Relaxed structures from a DFT study of one Mo atom on free-standing monolayer 1H-MoS2 with one S vacancy in the upper face, at 4% biaxial tension

They can include metastable forms and reference structures, such as a clean host or a free molecule. Learned potentials proposed many of the starting structures, and made any amorphous part.

A slab (Mo28S53, net moment 2 μB), relaxed in r2SCAN+rVV10:
81
Lattice="14.8468 8.5718 0 -14.8468 8.5718 0 0 0 17" pbc="T T F"
S -2.271 2.702 6.69
S 2.268 2.702 6.691
S -0.001 0.178 6.977
S -11.357 8.507 6.97
S 11.356 8.507 6.97
S -0.001 11.42 7.037
S -1.654 14.303 6.964
S 1.652 14.303 6.964
Mo -0.001 2.84 7.114
S -9.87 5.699 7.054
S -6.615 5.722 7.09
S -3.334 5.734 7.082
S 3.332 5.734 7.082
S 6.613 5.722 7.09
S 9.868 5.699 7.054
S -1.642 8.529 7.095
S 1.64 8.529 7.095
S -8.167 8.565 7.071
S -4.926 8.579 7.082
S 4.924 8.579 7.082
S 8.165 8.565 7.07
S -9.705 11.438 7.075
S -6.538 11.424 7.082
S -3.279 11.432 7.051
S 3.277 11.432 7.051
S 6.536 11.424 7.082
S 9.703 11.438 7.075
S -0.001 5.367 7.346
Mo -12.968 9.556 8.338
Mo 12.966 9.557 8.337
Mo -0.001 15.304 8.411
Mo -11.538 6.671 8.524
Mo 11.537 6.672 8.524
Mo -1.63 12.418 8.537
Mo 1.628 12.418 8.537
Mo -3.477 3.819 8.551
Mo 3.475 3.819 8.551
Mo -1.691 6.647 8.638
Mo 1.689 6.647 8.638
Mo -8.242 6.675 8.597
Mo -4.961 6.68 8.606
Mo 4.959 6.68 8.606
Mo 8.241 6.675 8.597
Mo -9.802 9.511 8.574
Mo -6.552 9.527 8.609
Mo -3.277 9.542 8.591
Mo -0.001 9.525 8.584
Mo 3.275 9.542 8.591
Mo 6.55 9.527 8.609
Mo 9.8 9.511 8.574
Mo -8.154 12.387 8.615
Mo -4.911 12.384 8.586
Mo 4.909 12.384 8.586
Mo 8.152 12.387 8.615
Mo -0.001 3.795 9.202
S -11.54 8.557 10.028
S 11.538 8.558 10.028
S -1.585 14.401 10
S 1.583 14.401 10
S -1.886 2.713 10.069
S 1.883 2.712 10.069
S -6.624 5.73 10.129
S -3.356 5.693 10.122
S 3.354 5.693 10.122
S 6.622 5.73 10.129
S -8.208 8.568 10.124
S -4.913 8.587 10.124
S -1.654 8.595 10.116
S 1.652 8.595 10.116
S 4.911 8.586 10.124
S 8.206 8.568 10.124
S -9.79 11.416 10.11
S -6.522 11.432 10.134
S 6.52 11.432 10.134
S 9.788 11.416 10.11
S -3.244 11.468 10.092
S -0.001 11.47 10.068
S 3.242 11.467 10.092
S -4.915 14.3 10.085
S 4.913 14.3 10.085
S -0.001 5.943 10.31

A slab (Mo28S53, net moment 2 μB), relaxed in r2SCAN+rVV10:
81
Lattice="14.8468 8.5718 0 -14.8468 8.5718 0 0 0 17" pbc="T T F"
S -1.601 3.072 6.79
S -6.605 5.717 6.841
S 3.29 5.699 6.848
S 6.585 5.699 6.84
S 11.388 8.422 6.79
S -8.258 8.56 6.839
S -4.951 8.59 6.829
S -1.644 8.59 6.84
S 1.651 8.591 6.835
S 4.931 8.563 6.829
S -6.616 11.417 6.835
S -3.291 11.444 6.848
S 3.304 11.442 6.839
S 6.592 11.433 6.841
S 1.617 2.776 6.933
S -4.943 2.854 6.876
S -9.918 5.726 6.867
S 0.03 5.745 6.872
S -3.308 5.753 6.856
S -11.598 8.551 6.905
S 8.21 8.559 6.855
S -9.913 11.413 6.851
S 0.006 11.449 6.851
S -4.961 14.244 6.871
S 1.642 14.339 6.904
S -1.595 14.353 6.932
Mo -1.434 0.829 7.434
Mo -6.605 3.813 8.363
Mo 3.303 3.798 8.383
Mo -3.324 3.873 8.39
Mo 0.04 3.875 8.422
Mo 8.219 6.641 8.369
Mo -11.546 6.665 8.423
Mo -8.247 6.665 8.364
Mo -4.961 6.7 8.354
Mo -1.642 6.705 8.37
Mo 1.666 6.702 8.366
Mo 4.938 6.659 8.355
Mo -9.884 9.51 8.377
Mo -6.606 9.52 8.351
Mo -3.299 9.537 8.355
Mo 0.005 9.542 8.359
Mo 3.299 9.532 8.351
Mo 6.564 9.517 8.353
Mo 9.831 9.513 8.389
Mo -4.971 12.349 8.365
Mo -8.261 12.368 8.359
Mo -1.638 12.383 8.383
Mo 1.668 12.375 8.377
Mo 4.951 12.38 8.364
Mo -3.335 15.171 8.421
Mo -13.136 9.471 8.493
Mo 0.077 15.211 8.492
Mo -1.592 0.92 9.559
S -4.971 2.869 9.88
S 1.687 2.867 9.935
S -9.872 5.699 9.9
S -6.598 5.722 9.876
S 3.305 5.721 9.883
S 6.574 5.698 9.88
S -3.328 5.786 9.879
S 0.034 5.798 9.901
S -8.23 8.563 9.883
S -4.954 8.592 9.873
S -1.648 8.601 9.88
S 1.658 8.6 9.879
S 4.929 8.565 9.872
S 8.172 8.56 9.878
S -9.889 11.42 9.887
S -6.62 11.407 9.879
S -3.303 11.42 9.883
S 0.012 11.425 9.887
S 3.316 11.417 9.883
S 6.592 11.424 9.876
S -5.004 14.215 9.9
S -1.64 14.248 9.934
S -11.458 8.566 9.961
S 1.699 14.211 9.961
S -1.652 3.192 10.07
S 11.258 8.406 10.069
S -14.517 8.38 10.21

A slab (Mo28S53, net moment 2 μB), relaxed in r2SCAN+rVV10:
81
Lattice="14.8468 8.5718 0 -14.8468 8.5718 0 0 0 17" pbc="T T F"
S 11.095 8.346 6.578
S 7.974 8.493 6.738
S -4.946 2.889 6.811
S -1.564 2.999 6.777
S -6.545 5.747 6.845
S 6.502 5.655 6.827
S 4.814 8.538 6.827
S 6.562 11.441 6.813
S -9.851 5.722 6.896
S 0.01 5.721 6.93
S 3.23 5.676 6.884
S -3.261 5.783 6.872
S -8.173 8.564 6.864
S -4.874 8.613 6.893
S -1.634 8.613 6.927
S 1.582 8.586 6.901
S -9.9 11.403 6.885
S -6.578 11.414 6.873
S 3.277 11.436 6.881
S -3.21 11.516 6.942
S -5.035 14.214 6.854
S 1.673 2.692 6.997
S -11.496 8.523 6.972
S -0.029 11.516 6.956
S 1.732 14.36 6.982
S -1.505 14.521 7.109
Mo 12.359 9.732 7.915
Mo 9.595 9.443 8.212
Mo -6.605 3.818 8.322
Mo 8.114 6.628 8.333
Mo 6.466 9.504 8.313
Mo 0.067 3.8 8.437
Mo 3.313 3.789 8.429
Mo -3.257 3.881 8.354
Mo 4.883 6.64 8.366
Mo -8.171 6.662 8.387
Mo -4.901 6.688 8.397
Mo -1.642 6.691 8.441
Mo 1.628 6.676 8.429
Mo 11.349 6.703 8.402
Mo -9.785 9.502 8.412
Mo -6.545 9.525 8.394
Mo 3.249 9.515 8.388
Mo -3.26 9.577 8.441
Mo -8.257 12.362 8.38
Mo -4.957 12.381 8.405
Mo 1.693 12.382 8.448
Mo 4.97 12.369 8.376
Mo -11.421 6.637 8.494
Mo -0.012 9.569 8.451
Mo -1.614 12.512 8.495
Mo -12.935 9.445 8.658
Mo 0.338 15.24 8.699
Mo 13.436 8.561 9.663
S -1.616 2.647 9.841
S 8.045 8.542 9.829
S 9.859 11.396 9.78
S -9.757 5.66 9.94
S -6.543 5.684 9.886
S -3.286 5.716 9.941
S 3.288 5.711 9.928
S 6.53 5.693 9.885
S 9.756 5.699 9.899
S 4.881 8.55 9.879
S 11.068 8.546 9.866
S -8.136 8.554 9.92
S -4.908 8.59 9.928
S 1.632 8.587 9.944
S -9.854 11.425 9.922
S -6.597 11.423 9.912
S 3.345 11.391 9.919
S 6.61 11.403 9.85
S 1.713 2.889 10.01
S -0.001 5.712 9.955
S -11.234 8.545 10.04
S -1.643 8.6 9.966
S -3.279 11.507 9.955
S 0.007 11.487 9.972
S 1.872 14.14 10.089
S -1.689 14.65 10.069
S -14.102 8.376 10.422

A slab (Mo28S53, net moment 2 μB), relaxed in r2SCAN+rVV10:
81
Lattice="14.8468 8.5718 0 -14.8468 8.5718 0 0 0 17" pbc="T T F"
S -5.148 14.156 6.849
S -1.672 3.093 6.923
S 6.477 5.627 6.906
S -6.515 5.681 6.935
S 3.237 5.673 6.932
S 0.012 5.795 6.943
S -3.254 5.989 6.859
S 8.067 8.439 6.854
S 11.39 8.422 6.901
S -8.213 8.517 6.925
S 4.901 8.529 6.923
S -4.927 8.649 6.919
S 1.653 8.611 6.933
S -1.604 8.704 6.924
S -9.947 11.358 6.932
S -6.647 11.38 6.912
S 6.678 11.4 6.94
S -3.254 11.507 6.931
S 1.864 14.23 6.949
S 1.604 2.727 7.001
S -4.783 2.784 6.993
S -9.786 5.665 6.96
S -11.509 8.477 6.97
S 3.381 11.401 6.95
S 0.051 11.51 6.959
S -1.524 14.509 7.006
Mo 11.191 6.465 8.443
Mo 4.882 6.614 8.44
Mo 8.104 6.562 8.433
Mo -4.905 6.762 8.445
Mo 9.598 9.278 8.442
Mo -6.599 9.514 8.439
Mo 6.557 9.46 8.443
Mo -3.271 9.611 8.443
Mo -8.309 12.317 8.435
Mo -5.008 12.34 8.436
Mo -2.917 1.732 8.451
Mo -6.509 3.777 8.451
Mo 3.264 3.763 8.458
Mo 0.028 3.903 8.476
Mo -3.213 4.254 8.452
Mo -11.395 6.596 8.517
Mo -8.149 6.626 8.46
Mo 1.643 6.711 8.455
Mo -1.626 6.832 8.453
Mo 13.262 7.926 8.479
Mo -9.851 9.456 8.455
Mo 3.313 9.505 8.456
Mo 0.033 9.604 8.461
Mo 1.77 12.343 8.499
Mo 5.047 12.334 8.47
Mo -1.608 12.456 8.465
Mo -13.045 9.428 8.566
Mo 0.42 15.018 8.605
S -4.774 2.773 9.907
S 1.633 2.84 10.002
S -1.682 3.091 9.999
S 6.484 5.626 9.962
S -9.735 5.651 10.004
S -6.501 5.681 9.968
S 3.255 5.683 9.967
S 0.011 5.812 9.979
S -3.26 5.993 10.041
S 8.064 8.434 10.022
S 11.342 8.408 9.988
S -11.414 8.529 10.041
S -8.191 8.53 9.975
S 4.912 8.517 9.967
S 1.656 8.605 9.981
S -4.93 8.653 9.963
S -1.617 8.703 9.979
S -9.926 11.374 9.963
S -6.647 11.384 9.958
S 3.405 11.366 9.998
S 6.695 11.383 9.968
S -3.271 11.494 9.961
S 0.031 11.488 9.987
S -5.158 14.153 10.023
S -1.647 14.418 9.961
S 0.186 17.004 9.982
S 1.95 14.142 10.151

A slab (Mo28S53), relaxed in r2SCAN+rVV10:
81
Lattice="14.8468 8.5718 0 -14.8468 8.5718 0 0 0 17" pbc="T T F"
S 0 0.028 6.813
S -4.944 2.861 6.944
S -1.644 2.891 6.904
S 1.643 2.89 6.904
S 4.942 2.861 6.945
S -9.847 5.699 6.924
S 0 5.738 6.949
S 9.844 5.698 6.924
S -11.502 8.561 6.887
S -8.233 8.574 6.946
S 8.231 8.574 6.946
S 11.499 8.56 6.886
S -0.001 11.442 6.948
S -1.732 14.258 6.861
S 1.729 14.259 6.861
S -6.574 5.714 6.953
S -3.29 5.718 6.959
S 3.289 5.719 6.958
S 6.572 5.713 6.953
S -4.94 8.573 6.964
S -1.648 8.584 6.964
S 1.646 8.584 6.964
S 4.939 8.573 6.963
S -6.61 11.423 6.953
S -3.304 11.425 6.953
S 3.302 11.425 6.953
S 6.609 11.423 6.952
Mo -0.002 15.25 8.26
Mo 0 3.813 8.446
Mo -11.511 6.672 8.411
Mo 11.509 6.671 8.41
Mo -13.198 9.5 8.355
Mo -9.9 9.523 8.45
Mo 9.897 9.523 8.449
Mo 13.196 9.499 8.353
Mo -1.655 12.408 8.449
Mo 1.652 12.409 8.448
Mo -6.587 3.807 8.47
Mo -3.286 3.798 8.459
Mo 3.286 3.799 8.459
Mo 6.586 3.807 8.47
Mo -8.23 6.666 8.461
Mo -4.936 6.666 8.481
Mo -1.645 6.674 8.478
Mo 1.644 6.675 8.478
Mo 4.935 6.666 8.48
Mo 8.228 6.666 8.461
Mo -6.598 9.524 8.475
Mo -3.297 9.533 8.482
Mo -0.001 9.543 8.479
Mo 3.296 9.534 8.482
Mo 6.596 9.524 8.475
Mo -4.961 12.383 8.463
Mo 4.96 12.383 8.462
S -1.601 2.776 9.943
S 1.602 2.778 9.944
S -11.608 8.561 9.934
S 11.607 8.56 9.933
S -1.626 14.418 9.905
S 1.623 14.417 9.904
S -4.933 2.847 9.979
S 4.931 2.847 9.979
S -9.891 5.724 9.961
S -6.589 5.712 9.99
S -3.284 5.698 9.992
S 0 5.705 9.985
S 3.283 5.699 9.992
S 6.587 5.712 9.99
S 9.89 5.723 9.961
S -8.258 8.571 9.982
S -4.946 8.575 9.998
S -1.646 8.583 9.999
S 1.645 8.584 9.999
S 4.944 8.576 9.997
S 8.256 8.571 9.981
S -6.606 11.431 9.989
S 6.604 11.432 9.988
S -3.294 11.459 9.983
S -0.001 11.472 9.976
S 3.293 11.46 9.982
Mo -0.013 16.872 10.187

A slab (Mo28S53, net moment 2 μB), relaxed in r2SCAN+rVV10:
81
Lattice="14.8468 8.5718 0 -14.8468 8.5718 0 0 0 17" pbc="T T F"
Mo 1.547 0.895 6.264
S -1.715 2.912 7.621
S 1.635 2.949 7.587
S -11.476 8.514 7.585
S 11.472 8.555 7.643
S -1.703 14.23 7.642
S 1.664 14.202 7.62
S 4.949 2.857 7.682
S -6.616 5.704 7.691
S -3.336 5.733 7.683
S -0.035 5.741 7.678
S 3.292 5.732 7.683
S 6.585 5.708 7.694
S 9.875 5.701 7.693
S -8.236 8.557 7.683
S -4.968 8.568 7.697
S -1.677 8.574 7.691
S 1.632 8.562 7.691
S 4.936 8.558 7.697
S 8.217 8.556 7.69
S -6.611 11.42 7.694
S -3.329 11.41 7.69
S -0.022 11.4 7.688
S 3.297 11.387 7.683
S 6.587 11.404 7.691
S 9.862 11.425 7.688
S 4.954 14.243 7.677
S 14.764 8.524 7.783
Mo -1.762 1.029 9.104
Mo 1.697 0.98 9.091
Mo 0.011 15.103 9.104
Mo -3.33 3.825 9.19
Mo -0.059 3.816 9.167
Mo 3.294 3.821 9.182
Mo 6.585 3.802 9.205
Mo -8.264 6.653 9.202
Mo -4.975 6.665 9.213
Mo -1.682 6.673 9.204
Mo 1.629 6.66 9.203
Mo 4.934 6.658 9.213
Mo 8.229 6.656 9.212
Mo 11.534 6.659 9.196
Mo -9.891 9.514 9.182
Mo -6.614 9.516 9.213
Mo -3.322 9.518 9.217
Mo -0.021 9.508 9.209
Mo 3.284 9.503 9.213
Mo 6.582 9.507 9.217
Mo 9.867 9.509 9.199
Mo 1.647 12.347 9.189
Mo -4.968 12.371 9.212
Mo -1.679 12.362 9.198
Mo 4.938 12.351 9.203
Mo 8.224 12.371 9.209
Mo 3.275 15.185 9.166
S 1.593 2.816 10.648
S -11.612 8.543 10.647
S -1.668 2.841 10.695
S 4.923 2.842 10.708
S -6.625 5.705 10.729
S -3.325 5.713 10.726
S -0.032 5.699 10.707
S 3.278 5.698 10.722
S 6.582 5.7 10.731
S 9.891 5.71 10.722
S -8.273 8.561 10.722
S -4.971 8.566 10.736
S -1.671 8.566 10.732
S 1.628 8.555 10.729
S 4.933 8.556 10.736
S 8.234 8.558 10.733
S 11.567 8.579 10.689
S -6.619 11.422 10.731
S -3.318 11.424 10.732
S -0.016 11.419 10.715
S 3.285 11.408 10.725
S 6.583 11.414 10.732
S 9.881 11.42 10.715
S -1.634 14.299 10.689
S 1.627 14.279 10.694
S 4.92 14.266 10.706

A slab (Mo28S53, net moment 2 μB), relaxed in r2SCAN+rVV10:
81
Lattice="14.8468 8.5718 0 -14.8468 8.5718 0 0 0 17" pbc="T T F"
S -1.683 3.109 6.872
S 1.854 14.126 6.872
S -4.99 2.885 7.028
S -9.85 5.697 7.04
S -6.609 5.74 7.046
S -3.339 5.832 7.009
S 0.013 5.759 7.04
S 1.67 8.544 7.046
S -1.663 8.592 7.046
S 11.428 8.559 7.012
S 3.384 11.33 7.009
S 0.007 11.374 7.028
S 6.613 11.402 7.046
S -1.717 14.183 7.011
S 1.647 2.834 7.066
S 3.312 5.688 7.075
S 6.611 5.698 7.091
S 4.98 8.52 7.064
S -11.566 8.575 7.066
S -8.262 8.59 7.075
S -4.975 8.618 7.064
S 8.243 8.572 7.074
S -9.909 11.419 7.099
S -6.604 11.442 7.091
S -3.299 11.418 7.074
S -4.952 14.281 7.081
S -0.09 17.088 7.382
Mo -1.897 1.277 8.373
Mo 0.16 14.857 8.373
Mo -3.347 3.937 8.499
Mo -0.032 3.851 8.533
Mo 1.74 12.271 8.499
Mo 3.322 15.185 8.533
Mo -6.612 3.828 8.56
Mo 3.277 3.799 8.6
Mo 4.958 6.641 8.601
Mo -8.242 6.672 8.574
Mo -4.97 6.715 8.567
Mo -1.665 6.702 8.554
Mo 1.661 6.664 8.574
Mo 8.261 6.667 8.606
Mo -13.18 9.53 8.61
Mo -9.915 9.504 8.6
Mo -6.613 9.539 8.601
Mo -3.306 9.53 8.588
Mo 0.013 9.498 8.56
Mo 3.334 9.476 8.567
Mo 6.604 9.509 8.588
Mo 9.879 9.562 8.575
Mo -1.623 12.341 8.575
Mo 4.975 12.345 8.554
Mo -8.252 12.375 8.614
Mo -4.939 12.386 8.606
Mo -3.318 15.224 8.603
Mo -0.734 16.717 9.661
S -1.723 2.978 10.021
S 1.72 14.157 10.02
S 1.573 2.833 10.111
S -4.949 2.92 10.056
S -6.603 5.727 10.088
S -0.013 5.73 10.07
S 3.287 5.701 10.115
S 6.607 5.709 10.128
S -3.323 5.776 10.072
S -11.603 8.512 10.111
S 4.962 8.546 10.11
S -8.263 8.562 10.115
S -4.961 8.59 10.109
S -1.644 8.575 10.09
S 1.662 8.556 10.087
S 8.26 8.589 10.109
S 11.625 8.604 10.106
S -9.921 11.412 10.12
S -6.596 11.433 10.128
S -3.275 11.424 10.109
S 0.058 11.392 10.056
S 3.344 11.373 10.072
S 6.608 11.427 10.09
S -4.939 14.288 10.128
S -1.579 14.33 10.105
S 4.959 14.262 10.07

A slab (Mo28S53, net moment 2 μB), relaxed in r2SCAN+rVV10:
81
Lattice="14.8468 8.5718 0 -14.8468 8.5718 0 0 0 17" pbc="T T F"
S 11.601 9.095 6.548
S -1.577 3.142 6.71
S -1.447 14.095 6.729
S 1.716 2.867 6.803
S -11.529 8.533 6.843
S 0.051 17.079 6.849
S -4.974 2.979 6.868
S -6.614 5.709 6.93
S 3.321 5.724 6.922
S -3.296 5.826 6.867
S 0.057 5.841 6.857
S -8.271 8.517 6.912
S -4.959 8.575 6.936
S -1.622 8.625 6.936
S -9.899 11.381 6.92
S 1.73 14.189 6.861
S 4.963 14.214 6.943
S 6.567 5.638 6.985
S 1.72 8.612 6.957
S 5.034 8.568 7.022
S 6.623 11.335 7.002
S -6.614 11.391 6.997
S -3.353 11.414 6.998
S 0.043 11.382 6.958
S 3.348 11.39 6.988
S 8.31 8.448 7.102
S 10.039 5.801 7.473
Mo 12.369 7.32 7.776
Mo -1.521 1.249 8.122
Mo -3.259 3.925 8.348
Mo 0.067 3.902 8.31
Mo -13.189 9.522 8.29
Mo 0.102 15.142 8.306
Mo 3.289 3.779 8.406
Mo -8.263 6.635 8.448
Mo -4.947 6.677 8.432
Mo -1.622 6.71 8.407
Mo 1.677 6.697 8.434
Mo -9.932 9.468 8.42
Mo 10.038 9.7 8.406
Mo 3.287 15.211 8.415
Mo -6.581 3.818 8.456
Mo 4.926 6.623 8.494
Mo -6.651 9.448 8.459
Mo -3.301 9.5 8.475
Mo 0.048 9.522 8.479
Mo 3.351 9.511 8.518
Mo -8.316 12.3 8.496
Mo -1.637 12.277 8.455
Mo 4.98 12.341 8.504
Mo 1.682 12.362 8.482
Mo 6.687 9.466 8.557
Mo -5.023 12.206 8.627
Mo 8.053 6.468 8.672
Mo 10.624 6.972 9.476
S 1.597 2.799 9.848
S -1.539 2.975 9.803
S 11.865 8.946 9.808
S -1.796 14.415 9.797
S -4.858 2.964 9.934
S 0.028 5.733 9.906
S -3.264 5.751 9.922
S -11.66 8.557 9.888
S -6.592 5.718 9.965
S 3.249 5.666 9.961
S -8.309 8.509 9.967
S -4.964 8.533 9.974
S 5 8.532 10.036
S -1.624 8.555 9.971
S 1.683 8.557 10.003
S -6.722 11.236 10.039
S -9.983 11.342 9.963
S -3.262 11.348 10.037
S 0.021 11.424 10.005
S 3.324 11.42 10.026
S 6.662 11.401 10.02
S 1.641 14.318 9.959
S 4.932 14.279 9.971
S 6.38 5.573 10.091
S 8.626 8.427 10.081
S -5.449 13.827 10.452

A slab (Mo28S53, net moment 2 μB), relaxed in r2SCAN+rVV10:
81
Lattice="14.8468 8.5718 0 -14.8468 8.5718 0 0 0 17" pbc="T T F"
S -0.93 13.855 6.594
S 2.061 14.148 7.028
S -1.704 2.981 7.121
S -14.785 8.575 7.102
S 11.365 8.794 7.106
S 0.154 11.252 7.138
S -3.351 11.431 7.13
S 1.673 2.872 7.158
S 4.925 2.861 7.245
S -9.756 5.69 7.237
S -3.321 5.742 7.245
S -0.012 5.735 7.225
S 9.598 5.718 7.213
S -11.46 8.586 7.151
S -8.233 8.573 7.242
S -4.963 8.582 7.23
S -1.653 8.559 7.219
S 3.411 11.341 7.235
S -6.677 11.42 7.237
S -5.023 2.925 7.277
S -6.574 5.742 7.268
S 3.261 5.704 7.264
S 6.465 5.705 7.285
S 1.68 8.521 7.255
S 4.93 8.542 7.303
S 8.131 8.578 7.314
S 6.611 11.425 7.294
Mo -1.926 15.679 7.525
Mo 0.406 15.077 8.367
Mo -1.546 12.308 8.472
Mo -1.644 1.135 8.555
Mo -13.161 9.509 8.595
Mo -0.02 3.797 8.693
Mo -11.424 6.66 8.689
Mo -9.895 9.526 8.745
Mo 0.025 9.482 8.736
Mo -3.305 9.56 8.704
Mo 1.763 12.33 8.675
Mo -5.038 12.404 8.716
Mo -3.313 3.841 8.76
Mo 3.261 3.786 8.755
Mo 6.531 3.8 8.787
Mo -6.613 3.863 8.81
Mo 1.622 6.643 8.779
Mo 4.863 6.64 8.824
Mo 8.053 6.647 8.838
Mo -8.202 6.686 8.784
Mo -4.939 6.701 8.777
Mo -1.663 6.673 8.753
Mo 10.981 6.772 8.792
Mo -6.612 9.529 8.758
Mo 3.301 9.489 8.8
Mo 6.546 9.533 8.834
Mo 9.779 9.608 8.799
Mo 4.985 12.376 8.787
S -1.623 14.477 9.635
S -3.22 11.538 10.123
S 0 11.474 10.146
S 1.575 2.743 10.197
S -1.617 2.838 10.235
S -11.614 8.567 10.192
S -1.671 8.599 10.249
S 11.546 8.716 10.161
S 1.739 14.286 10.163
S 4.896 2.828 10.29
S -4.971 2.915 10.318
S -9.858 5.735 10.285
S -3.293 5.734 10.289
S -0.033 5.672 10.261
S 3.216 5.659 10.317
S -6.571 5.768 10.323
S 1.622 8.55 10.302
S -8.252 8.594 10.289
S -4.923 8.631 10.269
S 4.9 8.553 10.349
S 8.175 8.591 10.349
S -6.619 11.417 10.268
S 3.308 11.42 10.285
S 6.591 11.458 10.337
S 9.682 5.605 10.406
S 6.459 5.667 10.358

A slab (Mo28S53, net moment 2 μB), relaxed in r2SCAN+rVV10:
81
Lattice="14.8468 8.5718 0 -14.8468 8.5718 0 0 0 17" pbc="T T F"
S -1.016 14.076 6.63
S -3.307 11.481 7.044
S 2.1 14.053 6.972
S 1.581 2.803 7.098
S 4.926 2.856 7.124
S -9.738 5.678 7.143
S 3.254 5.676 7.134
S -11.484 8.514 7.075
S 1.665 8.5 7.129
S -8.213 8.59 7.118
S -4.947 8.622 7.117
S -1.653 8.57 7.113
S 11.342 8.709 7.106
S 0.143 11.298 7.055
S 3.44 11.286 7.129
S -6.612 11.477 7.128
S -1.792 2.936 7.188
S -5.019 2.957 7.205
S -0.042 5.687 7.154
S 6.527 5.708 7.158
S -6.563 5.761 7.157
S -3.33 5.776 7.156
S 9.764 5.824 7.202
S 4.935 8.506 7.164
S 8.131 8.585 7.209
S 6.62 11.417 7.175
Mo -1.502 16.016 7.839
Mo -1.546 12.351 8.433
Mo 0.513 14.815 8.444
Mo 3.245 3.774 8.635
Mo -11.395 6.6 8.628
Mo -13.106 9.479 8.557
Mo -9.882 9.511 8.62
Mo 0.026 9.483 8.621
Mo -6.591 9.569 8.638
Mo -3.291 9.59 8.605
Mo 1.823 12.239 8.613
Mo -4.961 12.45 8.63
Mo -0.067 3.775 8.663
Mo 6.559 3.811 8.657
Mo -6.632 3.88 8.707
Mo -3.37 3.936 8.732
Mo 1.622 6.626 8.659
Mo 4.886 6.612 8.683
Mo -8.178 6.704 8.669
Mo -4.94 6.747 8.674
Mo -1.676 6.696 8.663
Mo 8.098 6.668 8.737
Mo 3.314 9.435 8.674
Mo 6.527 9.518 8.711
Mo 9.722 9.63 8.729
Mo 5.009 12.342 8.68
Mo 11.136 6.935 8.822
Mo 12.785 9.759 8.773
S -0.109 17.017 9.647
S -1.643 14.422 9.732
S 1.609 2.758 10.137
S -11.538 8.545 10.126
S -1.66 8.622 10.147
S -9.94 11.402 10.149
S 0.022 11.436 10.063
S -6.589 11.457 10.149
S -3.202 11.538 10.06
S -5.039 2.975 10.246
S 3.231 5.645 10.185
S -9.793 5.708 10.182
S -0.03 5.695 10.167
S 6.485 5.661 10.23
S -6.573 5.798 10.214
S -3.32 5.837 10.227
S 1.623 8.525 10.179
S 4.9 8.503 10.22
S -8.23 8.621 10.167
S -4.925 8.676 10.159
S 3.375 11.324 10.192
S 6.591 11.437 10.229
S 1.904 14.112 10.207
S -1.712 3.018 10.306
S 9.717 5.671 10.3
S 8.109 8.595 10.252
S 11.245 8.774 10.37

A slab (Mo28S53, net moment 2 μB), relaxed in r2SCAN+rVV10:
81
Lattice="14.8468 8.5718 0 -14.8468 8.5718 0 0 0 17" pbc="T T F"
S -1.645 2.767 6.895
S 1.641 2.766 6.895
S -9.875 5.711 6.93
S -6.597 5.701 6.91
S -3.313 5.689 6.891
S -0.002 5.698 6.872
S 3.31 5.688 6.891
S 6.594 5.701 6.909
S 9.874 5.711 6.93
S -8.181 8.554 6.928
S -4.924 8.567 6.89
S -1.645 8.561 6.872
S 1.643 8.561 6.872
S 4.922 8.566 6.89
S 8.179 8.554 6.927
S -9.842 11.39 6.944
S -6.583 11.419 6.912
S -3.298 11.441 6.885
S 3.296 11.44 6.885
S 6.581 11.419 6.912
S 9.839 11.391 6.944
S -0.001 11.451 6.88
S -1.671 14.359 6.889
S 1.669 14.359 6.889
S -11.404 8.567 6.979
S 11.403 8.568 6.979
Mo 0.001 0.839 7.339
Mo -3.346 3.8 8.425
Mo -0.003 3.826 8.398
Mo 3.343 3.799 8.424
Mo -1.649 6.65 8.394
Mo 1.646 6.649 8.394
Mo -8.208 6.655 8.446
Mo -4.938 6.663 8.412
Mo 4.935 6.663 8.411
Mo 8.206 6.655 8.446
Mo -6.544 9.512 8.433
Mo -3.277 9.523 8.398
Mo -0.001 9.524 8.385
Mo 3.275 9.522 8.398
Mo 6.542 9.511 8.433
Mo -8.224 12.377 8.44
Mo -4.946 12.367 8.425
Mo -1.656 12.4 8.4
Mo 1.654 12.4 8.4
Mo 4.944 12.366 8.425
Mo 8.222 12.377 8.44
Mo -0.001 15.216 8.39
Mo -11.492 6.667 8.467
Mo 11.491 6.668 8.466
Mo -9.761 9.494 8.501
Mo 9.76 9.495 8.501
Mo -12.79 9.567 8.627
Mo 12.79 9.569 8.627
S -0.001 0.099 9.621
S -3.307 5.713 9.926
S -0.001 5.713 9.918
S 3.304 5.712 9.925
S -4.893 8.564 9.936
S -1.633 8.563 9.909
S 1.631 8.562 9.908
S 4.891 8.564 9.935
S -3.275 11.425 9.925
S -0.001 11.438 9.901
S 3.272 11.424 9.925
S -1.636 14.294 9.934
S 1.634 14.294 9.934
S -1.704 2.96 9.989
S 1.7 2.959 9.988
S -6.572 5.709 9.954
S 6.57 5.709 9.954
S -8.124 8.541 9.991
S 8.122 8.541 9.99
S -9.851 11.443 9.972
S -6.569 11.418 9.953
S 6.567 11.418 9.953
S 9.848 11.443 9.972
S -4.986 14.246 9.96
S 4.984 14.246 9.96
S -11.31 8.467 10.128
S 11.309 8.468 10.127
